Relaxed structures from a DFT study of BuOH adsorbed on α-cristobalite SiO2(101) with 4.9 single silanols per nm²

They can include metastable forms and reference structures, such as a clean host or a free molecule. Learned potentials proposed many of the starting structures, and made any amorphous part.

A slab (C4H26O65Si32), relaxed in r2SCAN+rVV10 with the first 40 atoms held:
127
Lattice="12.8567 0 0 -2.0524 12.6918 0 0 0 29" pbc="T T F"
H 7.08 2.814 5
H 3.353 5.987 5
H -0.375 9.16 5
H 8.755 12.333 5
H 1.73 0.184 5.474
H 10.859 3.357 5.474
H 7.132 6.53 5.474
H 3.405 9.703 5.474
O 5.86 1.102 6.332
O 2.133 4.275 6.332
O 11.262 7.448 6.332
O 7.535 10.621 6.332
Si 6.589 2.542 6.355
Si 2.862 5.715 6.355
Si -0.866 8.888 6.355
Si 8.264 12.061 6.355
Si 2.254 0.294 6.843
O 9.267 0.518 6.773
Si 11.383 3.467 6.843
O 5.539 3.691 6.773
Si 7.656 6.64 6.843
O 1.812 6.864 6.773
Si 3.929 9.813 6.843
O 10.941 10.037 6.773
O 0 2.816 6.898
O 9.129 5.989 6.898
O 5.402 9.162 6.898
O 1.675 12.335 6.898
Si 5.232 0.017 7.345
O 2.383 1.84 7.29
Si 1.505 3.19 7.345
O 11.512 5.013 7.29
Si 10.634 6.363 7.345
O 7.785 8.186 7.29
Si 6.907 9.536 7.345
O 4.058 11.358 7.29
O 7.806 2.577 7.414
O 4.078 5.75 7.414
O 0.351 8.923 7.414
O 9.48 12.096 7.414
Si 9.103 1.719 7.848
Si 1.654 8.067 7.848
O 10.409 2.67 7.867
Si 5.374 4.891 7.852
O 6.681 5.842 7.865
O 2.954 9.024 7.861
Si 10.78 11.237 7.853
O -0.776 12.194 7.864
O 5.274 0.663 8.82
O 1.492 3.818 8.836
O 10.678 6.979 8.835
O 6.943 10.177 8.824
O 8.885 1.135 9.339
O 5.142 4.324 9.346
O 1.484 7.497 9.346
O 10.59 10.666 9.354
O 9.215 5.31 10.236
O 5.54 8.458 10.223
O 1.745 11.685 10.2
Si 4.598 0.4 10.255
O 0.087 2.169 10.318
Si 0.87 3.594 10.308
Si 10.023 6.715 10.284
Si 6.291 9.892 10.266
O 3.585 1.603 10.599
O 9.002 7.929 10.605
O 5.245 11.073 10.615
O -0.135 4.791 10.7
Si 9.371 1.316 10.869
Si 5.665 4.491 10.87
Si 1.974 7.724 10.873
Si 11.076 10.852 10.889
O 7.137 3.853 11.01
O 10.845 0.691 11.073
O 3.442 7.101 11.118
O -0.301 10.255 11.113
O 2.106 9.294 11.24
O 9.5 2.873 11.283
Si 8.662 4.261 11.345
O 5.802 6.047 11.288
Si 1.242 10.65 11.347
O -1.677 12.418 11.286
O 5.754 0.385 11.388
Si 12.374 1.085 11.374
O 2.062 3.594 11.398
O 11.16 6.725 11.43
Si 4.993 7.442 11.37
O 7.454 9.922 11.391
Si 8.771 9.05 11.749
Si 5.016 12.207 11.748
O 8.343 0.51 11.825
Si 3.366 2.714 11.76
O 4.647 3.698 11.847
Si -0.326 5.947 11.837
O 0.912 6.984 11.822
O 10.039 10.053 11.839
O 8.839 4.94 12.806
O 5.22 8.152 12.823
O 1.452 11.36 12.804
O 12.445 1.713 12.889
H 3.288 1.047 13.248
H 0.468 1.941 13.218
O 3.036 1.975 13.171
H 6.122 8.098 13.169
O 8.423 8.325 13.166
H 2.346 11.302 13.166
O 4.684 11.495 13.176
O -0.376 5.374 13.334
H 8.805 7.451 13.312
H 4.995 10.589 13.291
H 9.422 4.414 13.398
H 8.146 2.421 13.748
H 11.124 2.773 13.656
H 11.787 4.777 13.661
O 10.656 3.466 14.161
H 7.407 1.228 14.776
C 8.01 2.14 14.795
H 9.823 0.97 14.851
H 6.264 3.384 15.089
C 9.367 1.795 15.41
C 10.354 2.945 15.471
C 7.253 3.241 15.526
H 7.769 4.202 15.464
H 11.285 2.63 15.952
H 9.954 3.788 16.034
H 9.226 1.431 16.435
H 7.122 2.997 16.583

A slab (C4H26O65Si32), relaxed in r2SCAN+rVV10 with the first 40 atoms held:
127
Lattice="12.8567 0 0 -2.0524 12.6918 0 0 0 29" pbc="T T F"
H 7.08 2.814 5
H 3.353 5.987 5
H -0.375 9.16 5
H 8.755 12.333 5
H 1.73 0.184 5.474
H 10.859 3.357 5.474
H 7.132 6.53 5.474
H 3.405 9.703 5.474
O 5.86 1.102 6.332
O 2.133 4.275 6.332
O 11.262 7.448 6.332
O 7.535 10.621 6.332
Si 6.589 2.542 6.355
Si 2.862 5.715 6.355
Si -0.866 8.888 6.355
Si 8.264 12.061 6.355
Si 2.254 0.294 6.843
O 9.267 0.518 6.773
Si 11.383 3.467 6.843
O 5.539 3.691 6.773
Si 7.656 6.64 6.843
O 1.812 6.864 6.773
Si 3.929 9.813 6.843
O 10.941 10.037 6.773
O 0 2.816 6.898
O 9.129 5.989 6.898
O 5.402 9.162 6.898
O 1.675 12.335 6.898
Si 5.232 0.017 7.345
O 2.383 1.84 7.29
Si 1.505 3.19 7.345
O 11.512 5.013 7.29
Si 10.634 6.363 7.345
O 7.785 8.186 7.29
Si 6.907 9.536 7.345
O 4.058 11.358 7.29
O 7.806 2.577 7.414
O 4.078 5.75 7.414
O 0.351 8.923 7.414
O 9.48 12.096 7.414
Si 1.644 8.063 7.848
Si 10.784 11.239 7.85
Si 9.107 1.72 7.856
O 10.408 2.676 7.862
Si 5.377 4.892 7.857
O 6.679 5.849 7.863
O 2.954 9.011 7.867
O -0.774 12.197 7.864
O 5.268 0.667 8.819
O 1.539 3.843 8.817
O 10.656 7.015 8.82
O 6.902 10.124 8.848
O 1.371 7.484 9.327
O 8.944 1.158 9.364
O 5.195 4.326 9.36
O 10.618 10.665 9.352
O 0.08 2.174 10.21
O 9.196 5.366 10.239
O 1.833 11.651 10.236
Si 4.616 0.404 10.266
Si 0.868 3.588 10.254
Si 10.003 6.769 10.268
Si 6.29 9.949 10.33
O 5.51 8.546 10.474
O 3.562 1.582 10.6
O -0.156 4.785 10.598
O 8.999 7.984 10.628
O 5.305 11.19 10.634
Si 1.931 7.647 10.835
Si 9.421 1.387 10.897
Si 5.662 4.525 10.902
O 3.392 6.978 10.903
Si -1.72 10.895 10.871
O 7.144 3.925 11.135
O -0.252 10.283 11.114
O 10.891 0.771 11.164
O 2.098 9.205 11.232
O -1.624 12.462 11.236
O 9.538 2.957 11.261
O 5.76 6.079 11.32
O 5.774 0.463 11.392
Si 12.445 1.141 11.364
O 2.028 3.591 11.382
Si 8.684 4.322 11.376
O 11.168 6.779 11.388
Si 4.852 7.417 11.445
O 7.511 10.021 11.399
Si 1.307 10.604 11.365
Si 3.343 2.718 11.737
Si -0.376 5.905 11.749
Si 8.825 9.142 11.74
O 4.623 3.698 11.83
O 0.906 6.885 11.834
O 10.099 10.12 11.839
Si 5.048 12.312 11.779
O 8.368 0.625 11.857
O -0.149 1.828 12.82
O 8.897 5.02 12.837
O 1.547 11.267 12.833
O 4.674 7.901 12.962
H 0.769 1.797 13.131
O 2.971 2.003 13.156
H 9.802 4.992 13.178
O -0.739 5.181 13.162
O 8.555 8.476 13.212
H 2.455 11.219 13.168
O 4.703 11.621 13.2
H 3.381 1.151 13.342
H -0.363 4.309 13.321
H 8.594 7.514 13.278
H 5.263 8.476 13.481
H 5.316 10.94 13.552
H 7.121 9.338 13.874
H 7.706 11.813 13.871
O 6.295 9.658 14.284
H 10.794 1.327 14.382
H 9.054 1.368 14.685
C 7.881 12.097 14.915
C 9.999 0.924 15.009
H 8.845 11.657 15.196
H 5.829 12.01 15.561
C 6.604 10.017 15.652
C 6.778 11.516 15.794
H 7.512 9.484 15.947
H 10.183 1.246 16.037
H 5.778 9.656 16.268
H 6.989 11.732 16.848

A slab (C4H26O65Si32), relaxed in r2SCAN+rVV10 with the first 40 atoms held:
127
Lattice="12.8567 0 0 -2.0524 12.6918 0 0 0 29" pbc="T T F"
H 7.08 2.814 5
H 3.353 5.987 5
H -0.375 9.16 5
H 8.755 12.333 5
H 1.73 0.184 5.474
H 10.859 3.357 5.474
H 7.132 6.53 5.474
H 3.405 9.703 5.474
O 5.86 1.102 6.332
O 2.133 4.275 6.332
O 11.262 7.448 6.332
O 7.535 10.621 6.332
Si 6.589 2.542 6.355
Si 2.862 5.715 6.355
Si -0.866 8.888 6.355
Si 8.264 12.061 6.355
Si 2.254 0.294 6.843
O 9.267 0.518 6.773
Si 11.383 3.467 6.843
O 5.539 3.691 6.773
Si 7.656 6.64 6.843
O 1.812 6.864 6.773
Si 3.929 9.813 6.843
O 10.941 10.037 6.773
O 0 2.816 6.898
O 9.129 5.989 6.898
O 5.402 9.162 6.898
O 1.675 12.335 6.898
Si 5.232 0.017 7.345
O 2.383 1.84 7.29
Si 1.505 3.19 7.345
O 11.512 5.013 7.29
Si 10.634 6.363 7.345
O 7.785 8.186 7.29
Si 6.907 9.536 7.345
O 4.058 11.358 7.29
O 7.806 2.577 7.414
O 4.078 5.75 7.414
O 0.351 8.923 7.414
O 9.48 12.096 7.414
Si 10.774 11.236 7.849
Si 9.109 1.72 7.85
O 10.408 2.678 7.864
Si 5.379 4.893 7.856
O 6.681 5.848 7.862
Si 1.65 8.065 7.857
O 2.953 9.021 7.863
O -0.773 12.185 7.866
O 5.228 0.609 8.847
O 1.54 3.838 8.82
O 10.664 7.008 8.822
O 6.937 10.187 8.819
O 10.51 10.656 9.329
O 8.941 1.149 9.353
O 5.207 4.332 9.363
O 1.467 7.504 9.362
O 0.154 2.131 10.238
O 9.22 5.333 10.232
O 5.482 8.52 10.222
Si 4.615 0.425 10.326
Si 0.889 3.574 10.268
Si 10 6.752 10.263
Si 6.278 9.928 10.26
O 1.78 11.712 10.457
O 3.631 1.663 10.642
O -0.162 4.755 10.605
O 8.974 7.948 10.606
O 5.261 11.135 10.611
Si 11.061 10.82 10.841
Si 9.457 1.364 10.875
Si 5.689 4.554 10.896
Si 1.936 7.7 10.903
O -0.335 10.153 10.928
O 10.927 0.758 11.113
O 7.158 3.934 11.148
O 3.418 7.1 11.129
O -1.63 12.378 11.237
O 9.544 2.926 11.264
O 5.808 6.121 11.27
O 2.035 9.253 11.328
O 5.837 0.481 11.394
Si 12.485 1.084 11.367
O 2.046 3.628 11.394
Si 8.708 4.301 11.378
O 11.162 6.763 11.388
Si 4.959 7.491 11.369
O 7.437 9.944 11.386
Si 1.133 10.595 11.447
Si -0.38 5.889 11.743
Si 5.094 12.287 11.73
O 8.423 0.568 11.832
Si 3.372 2.787 11.786
O 0.9 6.871 11.832
Si 8.752 9.074 11.75
O 10.031 10.057 11.833
O 4.641 3.791 11.861
O -0.136 1.748 12.836
O 8.944 4.983 12.842
O 5.171 8.207 12.822
O 0.977 11.099 12.962
H 0.769 1.695 13.176
O 3.029 2.098 13.208
H 9.857 4.956 13.163
O -0.746 5.176 13.164
H 6.076 8.188 13.162
O 8.388 8.358 13.167
H 4.833 10.642 13.246
O 4.826 11.606 13.195
H 8.756 7.482 13.329
H -0.334 4.326 13.351
H 1.567 11.674 13.474
H 3.659 1.433 13.562
H 6.484 2.087 13.607
H 3.438 12.546 13.878
O 4.687 0.218 14.295
H 8.853 1.96 14.432
C 6.737 2.391 14.629
H 6.911 3.469 14.572
H 7.927 0.61 15.06
C 8.017 1.698 15.082
H 4.702 2.778 15.228
C 5.538 2.148 15.546
C 5.062 0.706 15.604
H 5.831 0.043 16.011
H 8.279 1.993 16.101
H 4.174 0.617 16.231
H 5.789 2.452 16.569

A slab (C4H26O65Si32), relaxed in r2SCAN+rVV10 with the first 40 atoms held:
127
Lattice="12.8567 0 0 -2.0524 12.6918 0 0 0 29" pbc="T T F"
H 7.08 2.814 5
H 3.353 5.987 5
H -0.375 9.16 5
H 8.755 12.333 5
H 1.73 0.184 5.474
H 10.859 3.357 5.474
H 7.132 6.53 5.474
H 3.405 9.703 5.474
O 5.86 1.102 6.332
O 2.133 4.275 6.332
O 11.262 7.448 6.332
O 7.535 10.621 6.332
Si 6.589 2.542 6.355
Si 2.862 5.715 6.355
Si -0.866 8.888 6.355
Si 8.264 12.061 6.355
Si 2.254 0.294 6.843
O 9.267 0.518 6.773
Si 11.383 3.467 6.843
O 5.539 3.691 6.773
Si 7.656 6.64 6.843
O 1.812 6.864 6.773
Si 3.929 9.813 6.843
O 10.941 10.037 6.773
O 0 2.816 6.898
O 9.129 5.989 6.898
O 5.402 9.162 6.898
O 1.675 12.335 6.898
Si 5.232 0.017 7.345
O 2.383 1.84 7.29
Si 1.505 3.19 7.345
O 11.512 5.013 7.29
Si 10.634 6.363 7.345
O 7.785 8.186 7.29
Si 6.907 9.536 7.345
O 4.058 11.358 7.29
O 7.806 2.577 7.414
O 4.078 5.75 7.414
O 0.351 8.923 7.414
O 9.48 12.096 7.414
Si 10.774 11.238 7.845
Si 9.108 1.72 7.853
O 10.409 2.677 7.863
Si 5.377 4.891 7.855
O 6.68 5.846 7.863
Si 1.649 8.065 7.853
O 2.954 9.017 7.865
O -0.773 12.185 7.868
O 5.276 0.641 8.831
O 1.538 3.831 8.824
O 10.679 7.01 8.819
O 6.917 10.162 8.834
O 10.512 10.664 9.334
O 8.943 1.156 9.358
O 5.187 4.321 9.356
O 1.435 7.504 9.353
O 0.157 2.105 10.23
O 9.226 5.328 10.206
Si 4.641 0.373 10.286
Si 0.9 3.544 10.272
Si 10.016 6.74 10.257
O 5.526 8.503 10.316
Si 6.297 9.927 10.304
O 1.827 11.636 10.26
O 3.603 1.568 10.615
O -0.15 4.717 10.636
O 9.002 7.943 10.608
O 5.29 11.134 10.667
Si 11.072 10.827 10.837
Si 9.44 1.369 10.886
Si 5.677 4.51 10.89
Si 1.935 7.679 10.883
O -0.317 10.174 10.934
O 10.913 0.753 11.122
O 7.161 3.912 11.101
O 3.411 7.065 11.063
O 9.556 2.936 11.268
O 5.779 6.069 11.295
O 2.028 9.23 11.329
Si 1.188 10.615 11.343
O -1.642 12.375 11.275
O 5.795 0.4 11.414
Si 12.467 1.085 11.372
O 2.067 3.575 11.39
Si 8.701 4.301 11.352
O 11.179 6.739 11.383
Si 4.939 7.446 11.401
O 7.494 9.943 11.396
O 8.398 0.601 11.843
Si 3.379 2.698 11.754
O 4.652 3.692 11.839
Si -0.368 5.866 11.755
O 0.912 6.851 11.831
Si 8.79 9.056 11.765
Si 5.091 12.277 11.808
O 10.08 10.043 11.86
O -0.151 1.762 12.835
O 8.902 5.026 12.803
O 1.242 11.366 12.777
O 5.011 8.08 12.893
H 0.764 1.752 13.153
O 3.02 1.976 13.169
H 9.79 4.96 13.18
O -0.721 5.189 13.194
H 8.661 7.376 13.231
O 8.514 8.329 13.192
H -0.403 8.571 13.243
H 3.392 1.097 13.311
H 5.878 8.292 13.256
O 4.975 11.644 13.289
H -0.349 4.319 13.377
H 0.582 11.03 13.436
H 4.252 11.034 13.458
H -1.545 10.603 13.862
H 2.049 8.638 13.984
C -0.676 8.892 14.255
O -0.724 10.338 14.294
H 11.184 8.503 14.478
C 1.761 8.868 15.015
H 1.804 9.957 15.115
H 0.306 7.296 15.222
C 0.333 8.391 15.261
H 3.769 8.586 15.793
H 2.761 7.143 15.862
C 2.755 8.229 15.975
H 0.013 8.681 16.268
H 2.499 8.455 17.013

A slab (H16O64Si32), relaxed in r2SCAN+rVV10 with the first 40 atoms held:
112
Lattice="12.8567 0 0 -2.0524 12.6918 0 0 0 25" pbc="T T F"
H 7.08 2.814 5
H 3.353 5.987 5
H -0.375 9.16 5
H 8.755 12.333 5
H 1.73 0.184 5.474
H 10.859 3.357 5.474
H 7.132 6.53 5.474
H 3.405 9.703 5.474
O 5.86 1.102 6.332
O 2.133 4.275 6.332
O 11.262 7.448 6.332
O 7.535 10.621 6.332
Si 6.589 2.542 6.355
Si 2.862 5.715 6.355
Si -0.866 8.888 6.355
Si 8.264 12.061 6.355
Si 2.254 0.294 6.843
O 9.267 0.518 6.773
Si 11.383 3.467 6.843
O 5.539 3.691 6.773
Si 7.656 6.64 6.843
O 1.812 6.864 6.773
Si 3.929 9.813 6.843
O 10.941 10.037 6.773
O 0 2.816 6.898
O 9.129 5.989 6.898
O 5.402 9.162 6.898
O 1.675 12.335 6.898
Si 5.232 0.017 7.345
O 2.383 1.84 7.29
Si 1.505 3.19 7.345
O 11.512 5.013 7.29
Si 10.634 6.363 7.345
O 7.785 8.186 7.29
Si 6.907 9.536 7.345
O 4.058 11.358 7.29
O 7.806 2.577 7.414
O 4.078 5.75 7.414
O 0.351 8.923 7.414
O 9.48 12.096 7.414
Si 5.373 4.891 7.849
Si 9.104 1.72 7.854
O 10.408 2.674 7.865
O 6.681 5.841 7.866
Si 1.653 8.066 7.852
O 2.954 9.022 7.862
Si 10.78 11.239 7.854
O -0.774 12.193 7.863
O 5.265 0.662 8.82
O 1.525 3.833 8.822
O 10.658 6.97 8.84
O 6.933 10.174 8.826
O 5.129 4.314 9.336
O 8.906 1.164 9.36
O 1.476 7.498 9.353
O 10.592 10.676 9.358
O 0.066 2.17 10.232
O 5.516 8.474 10.238
O 1.752 11.677 10.211
Si 4.588 0.402 10.254
Si 0.857 3.586 10.265
O 9.188 5.345 10.302
Si 10.014 6.742 10.3
Si 6.273 9.906 10.268
O 3.563 1.601 10.59
O -0.154 4.793 10.61
O 9.012 7.969 10.618
O 5.237 11.098 10.609
Si 9.373 1.345 10.901
Si 5.635 4.488 10.862
Si 1.952 7.712 10.888
Si 11.07 10.888 10.893
O 7.104 3.839 11.013
O 10.853 0.752 11.127
O 3.425 7.1 11.134
O -0.313 10.28 11.134
O 9.466 2.902 11.338
O 5.782 6.045 11.266
O 2.07 9.278 11.265
O -1.677 12.453 11.278
O 5.746 0.41 11.385
Si 12.397 1.139 11.373
O 2.022 3.587 11.387
Si 8.616 4.275 11.369
O 11.17 6.745 11.427
Si 4.978 7.442 11.376
O 7.434 9.941 11.395
Si 1.235 10.653 11.365
Si 3.331 2.713 11.747
Si 5.006 12.229 11.746
O 8.334 0.529 11.836
O 4.608 3.704 11.836
Si -0.343 5.904 11.783
O 0.896 6.942 11.829
Si 8.763 9.093 11.757
O 10.023 10.103 11.845
O -0.267 1.844 12.832
O 8.746 5.01 12.819
O 5.218 8.126 12.837
O 1.461 11.366 12.816
H 0.633 1.839 13.185
O 2.989 1.974 13.156
H -0.55 4.23 13.241
O -0.492 5.191 13.225
H 6.126 8.09 13.168
O 8.416 8.378 13.179
H 2.361 11.31 13.168
O 4.648 11.519 13.168
H 3.293 1.065 13.264
H 5.022 10.648 13.337
H 8.866 7.55 13.375
H 8.744 4.459 13.605

The free adsorbate (C4H10O), relaxed in r2SCAN+rVV10:
15
C4H10O
C -1.655 0.603 0.325
C -0.888 -0.486 -0.413
C 0.449 -0.833 0.237
C 1.442 0.318 0.259
O 1.712 0.844 -1.038
H -1.122 1.554 0.298
H -2.636 0.766 -0.122
H -1.807 0.336 1.374
H -0.708 -0.169 -1.443
H -1.499 -1.391 -0.467
H 0.288 -1.165 1.269
H 0.905 -1.679 -0.29
H 1.047 1.16 0.83
H 2.372 0 0.747
H 2.099 0.141 -1.567
